Relaxed structures: P-3m1 Ta2C(01-11) on Fm-3m VN(100)

3 cells of Ta2C(01-11) on 6 of VN(100), with [11-2-3] along [011]; the film is strained by +0.9% and −4.5% in the plane and +1.4% along its normal. The learned potential PET-MAD placed the film on the substrate, for up to three pairs of terminations. DFT then relaxed up to 6 Å on each side of the interface, with the rest of the substrate held and the rest of the film rigid, and the same atoms of each slab alone.

The interface (15 C, 36 N, 30 Ta and 36 V atoms), relaxed in r2SCAN+rVV10:
117
Lattice="-5.7975 0 0 -2.8987 -8.6962 0 0 0 35.84" pbc="T T F"
N -8.692 -8.693 6.814
N -5.793 -8.693 6.814
N -5.793 -5.794 6.814
N -2.894 -5.794 6.814
N -5.793 -2.896 6.814
N -2.894 -2.896 6.814
V -7.246 -7.246 7.062
V -4.348 -7.246 7.062
V -4.348 -4.347 7.062
V -1.449 -4.347 7.062
V -4.348 -1.448 7.062
V -1.449 -1.448 7.062
V -5.795 -5.801 8.864
V -2.897 -5.801 8.864
V -5.795 -2.903 8.864
V -2.897 -2.903 8.864
V -5.795 -0.004 8.864
V -2.897 -0.004 8.864
N -7.243 -7.249 8.975
N -4.344 -7.249 8.975
N -7.243 -4.351 8.975
N -4.344 -4.351 8.975
N -4.344 -1.452 8.975
N -1.445 -1.452 8.975
V -7.247 -7.247 11.01
V -4.348 -7.247 11.01
N -5.798 -5.798 11.01
N -2.899 -5.798 11.01
V -4.348 -4.348 11.01
V -1.449 -4.348 11.01
N -5.798 -2.899 11.01
N -2.899 -2.899 11.01
V -4.348 -1.449 11.01
V -1.449 -1.449 11.01
N -2.899 0 11.01
N 0 0 11.01
V -5.984 -8.688 13.014
N -4.35 -7.32 13.008
N -7.284 -7.159 13.043
V -5.665 -5.798 13.006
N -7.264 -4.452 13.01
N -4.343 -4.27 13.02
V -5.946 -2.917 12.987
V -5.675 -0.008 12.97
V -2.757 -2.908 13.065
N -4.359 -1.522 13.068
N -1.451 -1.377 13.054
V -3.041 -5.793 13.191
N -5.758 -8.674 15.031
V -4.18 -7.147 14.987
N -5.794 -5.789 15.002
V -4.261 -4.461 15.031
V -1.478 -4.237 15.018
N -5.762 -2.91 15.038
N -2.934 -8.688 15.107
V -7.24 -7.292 15.077
N -2.98 -2.879 15.078
V -1.501 -1.523 15.129
N -2.779 -5.777 15.237
V -4.425 -1.361 15.155
V -5.556 -6.04 16.927
V -2.92 -2.902 17.044
V -6.067 -2.749 16.975
V -3.052 -0.196 16.991
N -4.426 -4.373 17.141
N -7.149 -4.28 17.069
N -7.093 -7.198 17.158
N -4.15 -7.154 17.189
N -4.477 -1.534 17.186
N -1.525 -1.295 17.211
V -8.606 -8.515 17.25
V -2.771 -5.565 17.481
Ta -5.671 -4.579 19.13
Ta -6.734 -7.47 19.256
Ta -4.652 -1.711 19.266
C -8.587 -8.57 19.418
C -1.871 -5.597 19.445
C -6.576 -2.764 19.439
Ta -1.772 -0.938 19.528
Ta -3.818 -6.719 19.61
Ta -2.747 -3.759 19.763
Ta -8.364 -8.609 21.614
Ta -7.395 -5.721 21.609
Ta -6.398 -2.819 21.638
C -3.524 -6.733 21.818
C -1.577 -0.938 21.791
C -2.535 -3.829 21.866
Ta -5.448 -7.76 22.006
Ta -4.484 -4.855 22.024
Ta -3.496 -1.933 22.036
Ta -3.262 -6.793 23.994
Ta -2.296 -3.894 23.994
Ta -1.33 -0.996 23.994
C -5.209 -7.823 24.206
C -4.243 -4.924 24.206
C -3.276 -2.025 24.206
Ta -6.187 -5.956 24.421
Ta -5.221 -3.057 24.421
Ta -4.255 -0.159 24.421
Ta -4.974 -7.926 26.412
Ta -4.008 -5.027 26.412
Ta -3.042 -2.128 26.412
C -5.936 -6.032 26.605
C -4.969 -3.133 26.605
C -4.003 -0.234 26.605
Ta -7.859 -7.039 26.742
Ta -6.893 -4.141 26.742
Ta -5.927 -1.242 26.742
Ta -5.809 -6.07 28.736
Ta -4.843 -3.171 28.736
Ta -3.877 -0.272 28.736
Ta -3.742 -8.083 29.025
Ta -2.776 -5.184 29.025
Ta -1.809 -2.286 29.025
C -7.685 -7.07 29.056
C -6.718 -4.172 29.056
C -5.752 -1.273 29.056

The strained slab of P-3m1 Ta2C(01-11) alone (15 C and 30 Ta atoms), relaxed in r2SCAN+rVV10:
45
Lattice="-5.7975 0 0 -2.8987 -8.6962 0 0 0 23.04" pbc="T T F"
C -8.587 -8.658 6.629
C -7.621 -5.76 6.628
C -6.655 -2.861 6.629
Ta -6.696 -7.645 6.682
Ta -5.73 -4.747 6.682
Ta -4.764 -1.848 6.682
Ta -3.695 -6.773 6.983
Ta -2.729 -3.874 6.983
Ta -1.763 -0.975 6.983
Ta -7.387 -5.803 8.957
Ta -6.421 -2.904 8.957
Ta -5.454 -0.006 8.957
C -3.522 -6.822 9.137
C -2.556 -3.923 9.137
C -1.59 -1.024 9.137
Ta -5.454 -7.835 9.339
Ta -4.487 -4.937 9.339
Ta -3.521 -2.038 9.339
Ta -3.27 -6.884 11.309
Ta -2.304 -3.985 11.309
Ta -1.338 -1.086 11.309
C -5.217 -7.914 11.52
C -4.25 -5.015 11.52
C -3.284 -2.116 11.52
Ta -6.195 -6.047 11.736
Ta -5.229 -3.148 11.736
Ta -4.263 -0.249 11.736
Ta -4.982 -8.017 13.726
Ta -4.016 -5.118 13.726
Ta -3.05 -2.219 13.726
C -5.944 -6.122 13.92
C -4.977 -3.224 13.92
C -4.011 -0.325 13.92
Ta -7.867 -7.13 14.056
Ta -6.901 -4.232 14.056
Ta -5.935 -1.333 14.056
Ta -5.817 -6.16 16.05
Ta -4.851 -3.262 16.05
Ta -3.884 -0.363 16.05
Ta -3.75 -8.174 16.339
Ta -2.783 -5.275 16.339
Ta -1.817 -2.377 16.339
C -7.693 -7.161 16.371
C -6.726 -4.263 16.371
C -5.76 -1.364 16.371
